Relaxed structures from a DFT study of N on O's site in amorphous In-Zn oxide (In:Zn = 1:3)

They can include metastable forms and reference structures, such as a clean host or a free molecule. Learned potentials proposed many of the starting structures, and made any amorphous part.

A periodic cell (In18NO80Zn54, charge +1), relaxed in r2SCAN:
153
Lattice="12.3941 0 0 0 12.3941 0 0 0 12.3941" pbc="T T T"
Zn 8.097 9.939 0.074
Zn 9.21 0.73 0.358
Zn 10.496 7.473 0.361
Zn 1.353 8.366 0.436
O 10.02 9.324 0.382
Zn 8.923 4.838 0.595
O 8.805 2.867 0.712
O 0.707 4.743 0.813
Zn 1.542 11.955 0.915
O 0.604 1.402 1.127
O 8.175 11.64 1.057
O 6.973 5.045 1.169
O 4.76 11.438 1.205
O 12.217 11.09 1.284
O 5.711 1.737 1.432
O 7.031 9.004 1.414
Zn 6.462 12.269 1.431
In 6.492 7.062 1.506
O 12.159 7.734 1.48
O 10.107 5.913 1.587
O 3.253 4.552 1.675
Zn 3.022 6.674 1.906
Zn 3.963 0.856 2.044
In 1.459 3.115 1.989
Zn 7.127 3.173 1.954
O 2.509 8.76 1.976
In 11.281 9.541 2.22
O 10.054 0.877 2.289
Zn 10.252 2.771 2.287
In 12.193 5.781 2.415
Zn 3.675 10.266 2.355
Zn 11.873 0.296 2.453
O 2.565 11.902 2.594
O 4.84 6.709 2.732
O 11.944 3.547 2.927
Zn 4.705 4.683 2.944
Zn 7.98 9.166 3.018
Zn 8.828 12.042 3.113
O 2.794 2.041 3.175
O 7.869 7.133 3.31
O 8.813 3.554 3.357
O 1.623 6.329 3.358
O 9.644 10.197 3.353
O 6.882 0.06 3.466
In 9.177 5.576 3.538
O 6.022 3.447 3.661
Zn 1.632 8.332 3.671
O 4.641 9.788 3.99
O 12.247 9.028 4.113
Zn 6.558 1.711 4.244
O 12.331 0.159 4.341
Zn 2.019 0.38 4.31
O 11.108 5.78 4.307
Zn 4.778 7.82 4.328
Zn 6.006 11.041 4.432
Zn 3.324 3.113 4.663
O 7.43 9.67 4.842
Zn 11.908 3.918 4.862
O 4.163 4.81 4.94
Zn 0.238 10.692 5.054
Zn 11.442 7.511 5.217
O 2.937 8.011 5.161
Zn 8.817 3.154 5.255
O 1.43 3.896 5.329
Zn 7.758 7.216 5.27
In 2.28 5.889 5.361
In 9.465 10.097 5.493
O 9.078 12.259 5.489
Zn 6.066 4.315 5.557
O 8.022 5.186 5.626
Zn 3.475 9.865 5.616
O 2.077 11.147 5.562
O 9.588 7.948 5.805
O 3.184 1.588 5.871
O 7.162 2.414 5.947
O 10.613 2.818 5.872
O 5.926 7.442 5.944
In 11.017 0.634 6.119
O 0.534 6.921 6.298
N 5.653 11.652 6.338
O 11.227 10.76 6.465
Zn 6.588 9.133 6.61
Zn 7.606 11.864 6.728
O 5.069 10.345 6.938
In 1.638 2.603 7.019
O 0.572 0.847 7.05
In 4.449 0.733 7.281
O 3.083 6.179 7.337
Zn 1.742 11.523 7.433
Zn 4.973 6.581 7.463
Zn 1.861 7.881 7.473
O 8.198 9.803 7.465
O 5.971 4.858 7.617
Zn 7.545 1.903 7.791
Zn 10.58 3.301 7.849
In 8.088 5.173 7.759
Zn 11.871 6.305 7.824
Zn 9.311 8.136 7.784
O 0.266 3.932 7.988
O 2.525 9.55 8.094
O 10.249 5.309 8.163
O 10.556 1.284 8.296
Zn 11.287 10.106 8.344
O 5.696 1.863 8.489
O 11.064 8.169 8.533
O 7.809 0.019 8.569
O 3.021 3.12 8.588
O 8.57 3.3 8.61
Zn 4.374 9.62 8.698
O 3.108 12.338 8.654
Zn 12.251 0.549 8.913
In 2.131 5.136 8.905
O 8.153 6.993 8.882
O 0.446 11.116 8.906
O 1.034 6.926 9.032
O 5.22 7.865 8.965
In 4.992 3.74 9.15
Zn 8.261 10.497 9.318
Zn 9.693 0.294 9.803
Zn 0.037 3.219 9.759
O 10.125 10.73 9.783
Zn 9.684 6.142 9.914
Zn 6.563 0.64 9.993
Zn 6.918 7.954 10.087
In 1.882 10.312 10.149
O 3.911 5.35 10.217
Zn 12.187 7.851 10.169
O 0.785 1.518 10.274
In 2.867 1.193 10.378
O 1.142 4.563 10.635
O 3.857 9.586 10.664
O 7.296 9.706 10.719
In 8.758 3.066 10.783
In 4.144 7.429 10.835
O 8.227 1.098 10.937
O 6.212 3.425 10.857
O 4.957 0.487 10.956
O 10.951 3.233 11.087
O 8.509 5.125 11.099
O 11.07 6.565 11.161
O 0.462 9.267 11.317
O 10.73 0.191 11.595
Zn 6.523 5.146 11.577
O 2.383 11.802 11.58
Zn 11.899 4.895 11.711
O 6.034 7.002 11.696
Zn 11.101 10.646 11.675
O 3.306 2.66 11.807
Zn 4.357 11.181 11.755
Zn 11.991 1.58 11.894
Zn 5.194 2.209 12.045
In 2.703 4.694 12.012
O 2.72 6.913 12.287

A periodic cell (In18NO80Zn54, charge +1), relaxed in HSE06:
153
Lattice="12.3941 0 0 0 12.3941 0 0 0 12.3941" pbc="T T T"
Zn 8.093 9.926 0.082
Zn 9.201 0.744 0.348
Zn 10.516 7.477 0.363
Zn 1.361 8.354 0.439
O 10.031 9.326 0.392
Zn 8.918 4.841 0.587
O 8.813 2.875 0.714
O 0.712 4.744 0.818
Zn 1.541 11.951 0.928
O 8.155 11.652 1.033
O 0.609 1.404 1.129
O 6.979 5.054 1.16
O 4.76 11.415 1.195
O 12.22 11.092 1.306
O 5.691 1.742 1.427
O 7.061 8.968 1.425
Zn 6.44 12.275 1.436
In 6.486 7.052 1.502
O 12.163 7.735 1.495
O 10.119 5.905 1.574
O 3.257 4.54 1.657
Zn 7.121 3.186 1.948
Zn 3.028 6.665 1.904
In 1.454 3.117 1.977
O 2.514 8.759 1.977
Zn 3.96 0.873 2.056
In 11.289 9.544 2.218
O 10.05 0.876 2.284
Zn 10.244 2.769 2.297
In 12.203 5.779 2.411
Zn 3.684 10.266 2.361
Zn 11.867 0.303 2.458
O 2.586 11.918 2.598
O 4.848 6.708 2.727
O 11.951 3.551 2.921
Zn 4.696 4.681 2.95
Zn 7.997 9.125 3.038
Zn 8.816 12.006 3.04
O 2.771 2.06 3.178
O 7.873 7.103 3.318
O 8.818 3.574 3.363
O 1.627 6.314 3.36
O 9.651 10.188 3.351
O 6.887 0.062 3.464
In 9.2 5.579 3.511
O 6.025 3.441 3.655
Zn 1.629 8.318 3.662
O 4.65 9.795 3.997
O 12.252 9.038 4.1
O 12.323 0.165 4.349
Zn 2.006 0.379 4.313
Zn 6.586 1.714 4.253
O 11.11 5.789 4.285
Zn 4.78 7.822 4.329
Zn 6.016 11.05 4.452
Zn 3.289 3.115 4.681
O 7.438 9.682 4.841
Zn 11.915 3.913 4.853
O 4.156 4.805 4.935
Zn 0.229 10.699 5.057
Zn 11.441 7.523 5.198
O 2.938 8.009 5.154
Zn 8.824 3.187 5.265
Zn 7.77 7.183 5.275
O 1.428 3.907 5.36
In 2.279 5.893 5.363
In 9.46 10.111 5.49
O 9.083 12.252 5.54
Zn 6.069 4.305 5.557
Zn 3.471 9.869 5.601
O 2.069 11.145 5.57
O 8.029 5.177 5.654
O 9.586 7.964 5.796
O 3.184 1.593 5.89
O 10.619 2.81 5.865
O 5.94 7.439 5.941
O 7.173 2.42 5.95
In 11.011 0.632 6.133
O 0.528 6.924 6.283
N 5.639 11.633 6.371
O 11.222 10.756 6.462
Zn 6.589 9.136 6.592
Zn 7.603 11.841 6.76
O 5.073 10.348 6.933
O 0.568 0.853 7.045
In 1.633 2.602 7.031
In 4.451 0.736 7.28
O 3.08 6.191 7.329
Zn 1.748 11.528 7.443
Zn 4.977 6.579 7.461
Zn 1.857 7.878 7.467
O 8.193 9.797 7.468
O 5.972 4.857 7.629
Zn 7.539 1.92 7.801
Zn 10.604 3.309 7.837
In 8.083 5.163 7.774
Zn 11.863 6.323 7.814
Zn 9.308 8.129 7.773
O 0.253 3.905 8.003
O 2.514 9.548 8.107
O 10.243 5.319 8.153
O 10.569 1.284 8.302
Zn 11.284 10.117 8.344
O 5.681 1.876 8.477
O 11.056 8.18 8.534
O 7.795 0.03 8.588
O 3.013 3.178 8.553
O 8.583 3.305 8.614
O 3.107 12.373 8.649
Zn 4.361 9.599 8.696
Zn 12.263 0.546 8.909
In 2.133 5.154 8.9
O 8.149 6.984 8.873
O 0.453 11.112 8.916
O 1.022 6.919 9.015
O 5.212 7.856 8.974
In 4.97 3.747 9.139
Zn 8.257 10.498 9.321
Zn 9.678 0.301 9.793
Zn 0.094 3.212 9.785
O 10.118 10.742 9.779
Zn 9.684 6.141 9.905
Zn 6.556 0.689 10.001
Zn 6.912 7.945 10.085
O 3.897 5.362 10.214
Zn 12.181 7.843 10.16
In 1.874 10.291 10.154
O 0.802 1.5 10.278
In 2.867 1.151 10.407
O 1.156 4.591 10.636
O 3.84 9.565 10.665
O 7.309 9.689 10.72
In 8.823 3.074 10.774
O 6.154 3.436 10.845
In 4.15 7.421 10.844
O 8.23 1.143 10.928
O 4.948 0.481 10.959
O 10.977 3.239 11.09
O 8.512 5.107 11.086
O 11.062 6.566 11.158
O 0.473 9.247 11.313
O 10.721 0.196 11.593
Zn 6.53 5.135 11.572
O 2.377 11.774 11.582
Zn 11.913 4.908 11.708
O 6.027 6.993 11.698
Zn 11.073 10.65 11.667
O 3.276 2.655 11.792
Zn 4.356 11.163 11.75
Zn 12 1.562 11.889
Zn 5.165 2.217 12.041
In 2.709 4.694 12.005
O 2.733 6.905 12.289

A periodic cell (In18NO80Zn54, net moment 1 μB), relaxed in r2SCAN:
153
Lattice="12.3941 0 0 0 12.3941 0 0 0 12.3941" pbc="T T T"
Zn 8.096 9.92 0.017
Zn 9.236 0.729 0.323
Zn 10.467 7.44 0.387
O 10.026 9.306 0.371
Zn 1.344 8.334 0.454
O 8.779 2.834 0.721
Zn 8.864 4.811 0.679
O 0.699 4.733 0.837
Zn 1.577 11.962 0.938
O 8.198 11.627 0.959
O 0.64 1.409 1.136
O 6.907 4.991 1.227
O 4.791 11.408 1.203
O 12.256 11.092 1.307
O 5.686 1.733 1.378
O 7.054 8.983 1.377
Zn 6.493 12.287 1.359
In 6.495 7.044 1.531
O 12.146 7.71 1.49
O 10.07 5.903 1.637
O 3.271 4.541 1.678
Zn 3.027 6.644 1.93
In 1.477 3.121 2.029
Zn 7.101 3.079 2.034
O 2.512 8.757 1.984
Zn 3.994 0.872 2.056
O 10.12 0.888 2.234
In 11.297 9.54 2.203
Zn 10.261 2.787 2.275
In 12.173 5.769 2.437
Zn 3.68 10.265 2.356
Zn 11.925 0.301 2.47
O 2.607 11.92 2.617
O 4.843 6.696 2.764
O 11.953 3.542 2.955
Zn 4.733 4.634 2.951
Zn 8.014 9.189 2.969
Zn 8.892 12.074 3.076
O 2.829 2.06 3.193
O 7.004 0.148 3.304
O 8.818 3.575 3.347
O 7.862 7.169 3.317
O 9.666 10.211 3.335
O 1.62 6.316 3.372
In 9.15 5.604 3.64
O 5.969 3.288 3.711
Zn 1.646 8.329 3.687
O 4.665 9.824 3.996
O 12.254 9.023 4.103
O 12.389 0.157 4.348
O 11.111 5.775 4.338
Zn 4.783 7.842 4.339
Zn 6.057 11.091 4.264
Zn 2.079 0.372 4.368
Zn 6.403 1.542 4.499
Zn 3.396 3.063 4.726
O 7.436 9.722 4.798
Zn 11.957 3.936 4.892
O 4.193 4.8 4.944
Zn 0.255 10.675 5.054
Zn 8.897 3.009 5.173
Zn 11.441 7.528 5.22
O 2.944 8.024 5.164
Zn 7.692 7.366 5.284
O 1.471 3.887 5.361
In 2.31 5.883 5.369
O 9.202 12.323 5.388
Zn 6.117 4.314 5.524
In 9.461 10.123 5.488
O 7.972 5.311 5.594
O 2.076 11.102 5.599
Zn 3.54 9.875 5.674
O 9.589 7.976 5.787
N 5.967 12.383 5.781
O 3.175 1.51 5.891
O 10.664 2.812 5.867
O 7.262 2.53 5.988
O 5.898 7.606 5.996
In 11.092 0.633 6.114
O 0.529 6.91 6.293
O 11.237 10.748 6.467
Zn 6.443 9.44 6.569
Zn 7.702 12.099 6.603
In 1.675 2.561 7.041
O 0.586 0.817 7.086
O 4.867 10.421 7.092
In 4.506 0.458 7.221
O 3.084 6.193 7.35
Zn 4.989 6.61 7.45
O 8.188 9.823 7.402
Zn 1.821 7.862 7.489
Zn 1.71 11.462 7.476
O 5.968 4.864 7.606
In 8.09 5.176 7.712
Zn 7.458 1.981 7.843
Zn 11.836 6.309 7.811
Zn 9.262 8.156 7.771
Zn 10.579 3.289 7.851
O 0.254 3.882 7.988
O 10.238 5.297 8.16
O 2.401 9.504 8.209
O 10.55 1.278 8.285
Zn 11.265 10.101 8.35
O 7.772 0.015 8.502
O 5.615 1.803 8.469
O 11.024 8.165 8.533
O 2.993 3.155 8.603
O 8.561 3.324 8.637
O 3.078 12.349 8.634
Zn 4.31 9.543 8.709
Zn 12.238 0.557 8.942
In 2.117 5.134 8.914
O 8.147 6.975 8.881
O 0.975 6.885 9.032
O 5.181 7.801 9.024
O 0.398 11.122 8.97
In 4.974 3.72 9.113
Zn 8.2 10.51 9.244
Zn 9.675 0.283 9.773
Zn 0.031 3.215 9.773
O 10.065 10.719 9.766
Zn 9.647 6.119 9.927
Zn 6.547 0.631 9.962
Zn 6.894 7.924 10.081
O 3.895 5.324 10.241
Zn 12.145 7.83 10.171
In 1.844 10.283 10.198
O 0.797 1.521 10.288
In 2.879 1.169 10.36
O 1.123 4.564 10.652
O 3.829 9.547 10.7
O 7.289 9.685 10.671
In 8.752 3.074 10.803
O 6.209 3.418 10.819
O 8.225 1.097 10.89
In 4.135 7.397 10.876
O 4.96 0.451 10.952
O 10.948 3.217 11.109
O 8.497 5.125 11.166
O 11.039 6.544 11.174
O 0.421 9.231 11.343
O 10.754 0.176 11.56
Zn 6.5 5.113 11.611
Zn 11.065 10.623 11.634
O 2.386 11.79 11.589
Zn 11.886 4.884 11.733
O 6.031 6.974 11.729
O 3.302 2.641 11.787
Zn 4.36 11.146 11.76
Zn 12.014 1.557 11.909
Zn 5.192 2.204 12
In 2.694 4.665 12.018
O 2.702 6.887 12.317

A periodic cell (In18NO80Zn54, net moment 1 μB), relaxed in HSE06:
153
Lattice="12.3941 0 0 0 12.3941 0 0 0 12.3941" pbc="T T T"
Zn 8.096 9.907 0.03
Zn 9.233 0.741 0.307
Zn 10.49 7.449 0.384
O 10.044 9.315 0.373
Zn 1.352 8.331 0.456
O 8.791 2.85 0.721
Zn 8.868 4.818 0.662
O 0.699 4.738 0.839
O 8.184 11.639 0.939
Zn 1.587 11.959 0.957
O 0.648 1.412 1.135
O 6.922 5.006 1.212
O 4.802 11.365 1.186
O 5.672 1.735 1.381
O 7.093 8.941 1.39
O 12.281 11.096 1.357
Zn 6.468 12.283 1.36
In 6.483 7.034 1.526
O 12.15 7.714 1.5
O 10.08 5.904 1.622
O 3.269 4.535 1.657
Zn 3.028 6.642 1.926
In 1.464 3.127 2.014
Zn 7.099 3.107 2.023
O 2.516 8.762 1.985
Zn 3.994 0.907 2.078
O 10.117 0.884 2.223
In 11.309 9.545 2.198
Zn 10.247 2.779 2.29
In 12.181 5.773 2.432
Zn 3.696 10.266 2.367
Zn 11.922 0.312 2.48
O 2.648 11.947 2.626
O 4.845 6.698 2.756
O 11.955 3.55 2.947
Zn 4.711 4.638 2.961
Zn 8.024 9.137 3.001
Zn 8.875 12.018 2.968
O 2.801 2.091 3.193
O 7.005 0.122 3.306
O 7.853 7.13 3.334
O 9.671 10.191 3.325
O 8.82 3.593 3.353
O 1.621 6.307 3.372
In 9.17 5.604 3.605
O 5.972 3.306 3.701
Zn 1.645 8.322 3.679
O 4.675 9.829 4.009
O 12.258 9.032 4.092
O 11.11 5.789 4.313
Zn 4.784 7.845 4.342
Zn 6.071 11.096 4.285
O 12.383 0.171 4.36
Zn 2.07 0.373 4.378
Zn 6.47 1.551 4.456
Zn 3.342 3.08 4.74
O 7.443 9.727 4.801
Zn 11.952 3.932 4.88
O 4.177 4.8 4.944
Zn 0.249 10.685 5.054
Zn 8.879 3.1 5.21
Zn 11.44 7.541 5.2
O 2.945 8.02 5.157
Zn 7.714 7.314 5.298
O 1.458 3.904 5.389
In 2.302 5.893 5.372
O 9.206 12.301 5.446
Zn 6.107 4.292 5.531
In 9.462 10.133 5.477
O 8.006 5.261 5.617
O 2.071 11.1 5.605
Zn 3.54 9.88 5.674
O 9.585 7.988 5.784
O 3.161 1.522 5.901
O 10.656 2.814 5.863
N 5.963 12.361 5.85
O 7.25 2.503 5.983
O 5.92 7.575 5.987
In 11.08 0.637 6.122
O 0.518 6.914 6.283
O 11.237 10.736 6.459
Zn 6.444 9.411 6.558
Zn 7.715 12.046 6.655
In 1.657 2.566 7.05
O 0.577 0.825 7.079
O 4.873 10.39 7.084
In 4.493 0.505 7.233
O 3.076 6.207 7.344
O 8.181 9.836 7.401
Zn 4.988 6.603 7.45
Zn 1.812 7.859 7.486
Zn 1.717 11.466 7.485
O 5.97 4.856 7.614
In 8.085 5.17 7.732
Zn 7.45 1.987 7.844
Zn 10.597 3.296 7.843
Zn 11.827 6.322 7.805
Zn 9.261 8.164 7.765
O 0.24 3.861 8.006
O 10.229 5.305 8.155
O 2.384 9.502 8.221
O 10.562 1.283 8.293
Zn 11.269 10.111 8.341
O 7.768 0.03 8.54
O 5.605 1.822 8.476
O 11.017 8.175 8.536
O 2.993 3.214 8.55
O 8.563 3.327 8.637
O 3.081 12.38 8.631
Zn 4.296 9.523 8.697
Zn 12.249 0.556 8.936
In 2.119 5.149 8.909
O 8.143 6.975 8.868
O 0.963 6.875 9.019
O 5.172 7.786 9.031
O 0.404 11.121 8.98
In 4.955 3.73 9.113
Zn 8.193 10.509 9.252
Zn 9.657 0.293 9.76
Zn 0.084 3.206 9.797
O 10.06 10.731 9.75
Zn 9.65 6.126 9.914
Zn 6.542 0.676 9.982
Zn 6.882 7.917 10.078
O 3.88 5.335 10.238
Zn 12.144 7.823 10.164
In 1.838 10.265 10.2
O 0.816 1.503 10.29
In 2.88 1.124 10.396
O 1.138 4.586 10.652
O 3.813 9.526 10.695
O 7.304 9.666 10.677
In 8.808 3.085 10.791
O 6.162 3.429 10.813
O 8.231 1.141 10.893
In 4.137 7.392 10.88
O 4.953 0.445 10.962
O 10.97 3.22 11.108
O 8.501 5.112 11.146
O 11.034 6.546 11.171
O 0.429 9.218 11.336
O 10.75 0.171 11.554
Zn 6.511 5.108 11.603
Zn 11.034 10.617 11.596
O 2.382 11.762 11.594
Zn 11.897 4.893 11.726
O 6.02 6.968 11.732
O 3.284 2.643 11.761
Zn 4.362 11.122 11.753
Zn 12.025 1.533 11.902
Zn 5.169 2.212 12.003
In 2.699 4.669 12.01
O 2.712 6.885 12.316

A periodic cell (In18NO80Zn54, charge -1), relaxed in r2SCAN:
153
Lattice="12.3941 0 0 0 12.3941 0 0 0 12.3941" pbc="T T T"
Zn 9.25 0.712 0.316
Zn 10.474 7.418 0.408
O 10.031 9.286 0.38
Zn 1.346 8.325 0.481
O 8.785 2.812 0.732
Zn 8.879 4.796 0.718
O 0.71 4.723 0.86
O 8.215 11.608 0.911
Zn 1.604 11.952 0.977
O 0.662 1.4 1.163
O 4.794 11.402 1.219
O 6.928 4.986 1.25
O 5.703 1.718 1.386
O 7.053 8.992 1.377
O 12.286 11.08 1.352
Zn 6.515 12.253 1.396
O 12.148 7.702 1.514
In 6.524 7.043 1.556
O 3.29 4.543 1.687
O 10.086 5.889 1.671
Zn 3.043 6.639 1.947
Zn 7.128 3.045 2.04
O 2.525 8.755 1.998
Zn 4.026 0.865 2.092
In 1.502 3.115 2.051
O 10.155 0.88 2.224
In 11.291 9.536 2.22
Zn 10.296 2.777 2.276
Zn 3.7 10.262 2.387
Zn 11.952 0.286 2.507
In 12.179 5.76 2.463
O 2.628 11.921 2.663
O 4.859 6.695 2.779
O 11.982 3.532 2.978
Zn 4.748 4.626 2.964
Zn 8.007 9.236 2.971
Zn 8.907 12.085 3.073
O 2.871 2.076 3.201
O 7.054 0.137 3.292
O 7.899 7.195 3.305
O 8.875 3.568 3.363
O 1.633 6.307 3.385
O 9.675 10.227 3.363
O 6.028 3.328 3.695
In 9.146 5.601 3.7
Zn 1.66 8.325 3.7
O 4.683 9.826 4.017
O 12.27 9.017 4.11
Zn 6.038 11.158 4.325
O 0.019 0.145 4.383
Zn 2.106 0.353 4.423
O 11.125 5.766 4.367
Zn 4.8 7.851 4.351
Zn 6.299 1.594 4.529
Zn 3.399 3.047 4.772
O 7.43 9.727 4.813
Zn 11.979 3.938 4.913
O 4.212 4.78 4.96
Zn 8.971 2.855 5.131
Zn 0.259 10.657 5.077
Zn 11.45 7.536 5.232
O 2.953 8.013 5.172
Zn 7.685 7.448 5.274
O 1.485 3.893 5.396
In 2.334 5.881 5.384
O 9.221 12.37 5.407
Zn 6.169 4.333 5.516
In 9.427 10.158 5.535
O 7.947 5.436 5.593
O 2.077 11.059 5.644
N 5.883 0.136 5.711
Zn 3.571 9.861 5.705
O 9.617 8.002 5.783
O 3.114 1.487 5.903
O 10.722 2.78 5.884
O 7.358 2.676 6.039
O 5.886 7.633 6.014
In 11.121 0.612 6.157
O 0.538 6.907 6.305
O 11.234 10.744 6.49
Zn 7.612 12.281 6.493
Zn 6.437 9.482 6.598
O 0.596 0.786 7.14
In 1.668 2.543 7.071
In 4.506 0.381 7.206
O 4.841 10.355 7.164
O 3.091 6.192 7.372
O 8.199 9.746 7.419
Zn 5.005 6.61 7.456
Zn 1.817 7.848 7.515
Zn 1.709 11.426 7.521
O 5.971 4.867 7.632
In 8.098 5.147 7.684
Zn 11.843 6.294 7.814
Zn 9.272 8.109 7.77
Zn 7.43 2.028 7.854
Zn 10.58 3.275 7.865
O 0.252 3.861 8.016
O 10.246 5.284 8.151
O 10.564 1.275 8.315
O 2.367 9.474 8.279
O 7.757 0.008 8.442
Zn 11.257 10.085 8.37
O 5.599 1.794 8.483
O 2.995 3.155 8.62
O 11.03 8.149 8.55
O 3.079 12.341 8.649
O 8.576 3.328 8.678
Zn 4.294 9.491 8.756
In 2.126 5.12 8.934
O 8.158 6.932 8.891
Zn 12.242 0.542 8.992
O 0.967 6.853 9.048
O 0.382 11.104 9.021
In 4.982 3.713 9.129
O 5.177 7.753 9.068
Zn 8.17 10.521 9.205
Zn 9.663 0.269 9.764
Zn 0.033 3.198 9.801
O 10.039 10.708 9.768
Zn 6.547 0.613 9.929
Zn 9.65 6.085 9.934
Zn 6.906 7.899 10.074
Zn 12.146 7.808 10.187
In 1.839 10.266 10.244
O 0.816 1.513 10.32
O 3.897 5.305 10.271
In 2.9 1.154 10.37
O 7.291 9.667 10.647
O 1.129 4.55 10.674
O 3.826 9.523 10.747
In 8.752 3.062 10.825
O 6.223 3.412 10.838
O 8.226 1.082 10.873
In 4.15 7.375 10.917
O 4.977 0.428 10.957
O 10.957 3.197 11.143
O 8.518 5.113 11.205
O 11.04 6.522 11.19
O 0.409 9.207 11.369
O 10.773 0.156 11.557
Zn 6.52 5.102 11.64
Zn 11.038 10.599 11.621
O 2.395 11.78 11.618
O 3.323 2.625 11.796
Zn 11.893 4.869 11.758
O 6.051 6.963 11.756
Zn 4.375 11.134 11.777
Zn 12.032 1.531 11.938
Zn 5.215 2.177 12.008
In 2.703 4.646 12.034
O 2.7 6.874 12.34
Zn 8.09 9.906 12.387

A periodic cell (In18NO80Zn54, charge -1), relaxed in HSE06:
153
Lattice="12.3941 0 0 0 12.3941 0 0 0 12.3941" pbc="T T T"
Zn 8.088 9.897 0.008
Zn 9.246 0.72 0.302
Zn 10.491 7.424 0.411
O 10.049 9.297 0.379
Zn 1.351 8.318 0.485
O 8.795 2.824 0.733
Zn 8.871 4.803 0.717
O 0.707 4.732 0.864
O 8.2 11.621 0.905
Zn 1.618 11.954 0.996
O 0.672 1.405 1.162
O 6.927 4.987 1.243
O 4.811 11.35 1.2
O 5.683 1.72 1.385
O 7.095 8.945 1.384
O 12.323 11.086 1.417
Zn 6.488 12.251 1.404
O 12.147 7.707 1.525
In 6.514 7.026 1.557
O 3.289 4.534 1.663
O 10.085 5.89 1.668
Zn 3.041 6.63 1.943
In 1.485 3.126 2.039
Zn 7.117 3.056 2.046
O 2.526 8.759 1.999
Zn 4.024 0.909 2.119
O 10.153 0.878 2.217
In 11.304 9.545 2.214
Zn 10.281 2.775 2.28
Zn 3.713 10.262 2.394
Zn 11.951 0.302 2.52
In 12.177 5.763 2.46
O 2.676 11.954 2.671
O 4.859 6.694 2.771
O 11.979 3.539 2.969
Zn 4.727 4.624 2.973
Zn 8.022 9.184 2.994
Zn 8.888 12.037 2.975
O 2.843 2.116 3.201
O 7.054 0.129 3.293
O 7.887 7.157 3.317
O 8.872 3.58 3.369
O 1.628 6.295 3.384
O 9.68 10.211 3.352
O 6.014 3.319 3.7
In 9.156 5.597 3.698
Zn 1.656 8.315 3.692
O 4.688 9.823 4.026
O 12.272 9.025 4.099
O 11.122 5.775 4.349
Zn 6.047 11.155 4.345
O 0.019 0.158 4.396
Zn 2.101 0.355 4.436
Zn 4.793 7.848 4.354
Zn 6.33 1.579 4.543
Zn 3.356 3.067 4.785
O 7.438 9.723 4.813
Zn 11.98 3.935 4.902
O 4.199 4.788 4.957
Zn 8.974 2.872 5.14
Zn 0.256 10.665 5.074
Zn 11.447 7.549 5.214
O 2.948 8.008 5.167
Zn 7.696 7.426 5.284
O 1.476 3.91 5.424
In 2.326 5.89 5.387
Zn 6.175 4.326 5.513
In 9.423 10.169 5.526
O 9.229 12.353 5.46
O 7.969 5.419 5.609
N 5.889 0.129 5.735
Zn 3.57 9.865 5.7
O 2.073 11.058 5.65
O 9.615 8.017 5.781
O 3.107 1.498 5.909
O 10.727 2.773 5.878
O 7.36 2.672 6.04
O 5.895 7.616 6.009
In 11.12 0.608 6.166
O 0.528 6.913 6.295
O 11.234 10.737 6.479
Zn 7.615 12.258 6.526
Zn 6.432 9.465 6.59
O 0.594 0.792 7.136
In 1.659 2.545 7.079
In 4.508 0.409 7.2
O 4.838 10.335 7.163
O 3.085 6.206 7.366
O 8.193 9.755 7.414
Zn 5.005 6.604 7.458
Zn 1.812 7.845 7.51
Zn 1.722 11.434 7.53
O 5.978 4.862 7.643
In 8.098 5.147 7.693
Zn 11.834 6.311 7.807
Zn 9.27 8.117 7.767
Zn 7.421 2.052 7.861
Zn 10.602 3.281 7.855
O 0.24 3.836 8.032
O 10.24 5.295 8.144
O 10.579 1.278 8.321
O 2.352 9.472 8.29
Zn 11.265 10.095 8.356
O 7.755 0.024 8.472
O 5.591 1.809 8.484
O 2.996 3.215 8.567
O 11.025 8.161 8.553
O 3.091 12.375 8.637
O 8.585 3.339 8.683
Zn 4.278 9.472 8.749
In 2.129 5.137 8.929
O 8.156 6.931 8.884
Zn 12.253 0.54 8.986
O 0.957 6.845 9.036
O 0.39 11.102 9.03
In 4.965 3.72 9.124
O 5.171 7.744 9.077
Zn 8.163 10.521 9.202
Zn 9.642 0.283 9.743
O 10.035 10.723 9.745
Zn 0.086 3.189 9.825
Zn 6.543 0.655 9.941
Zn 9.649 6.085 9.925
Zn 6.899 7.894 10.075
Zn 12.142 7.798 10.182
In 1.83 10.246 10.249
O 0.837 1.493 10.323
O 3.884 5.316 10.268
In 2.905 1.108 10.396
O 1.142 4.572 10.675
O 3.809 9.501 10.743
O 7.31 9.654 10.65
In 8.807 3.073 10.82
O 6.18 3.421 10.827
O 8.233 1.122 10.875
In 4.155 7.368 10.923
O 4.973 0.42 10.963
O 10.979 3.198 11.143
O 8.522 5.1 11.197
O 11.031 6.523 11.189
O 0.414 9.193 11.364
O 10.768 0.149 11.553
Zn 6.528 5.093 11.635
Zn 10.997 10.589 11.57
O 2.393 11.754 11.62
O 3.309 2.627 11.76
Zn 11.903 4.876 11.752
O 6.043 6.954 11.76
Zn 4.377 11.11 11.769
Zn 12.045 1.502 11.932
Zn 5.194 2.185 12.004
In 2.71 4.647 12.025
O 2.709 6.871 12.338
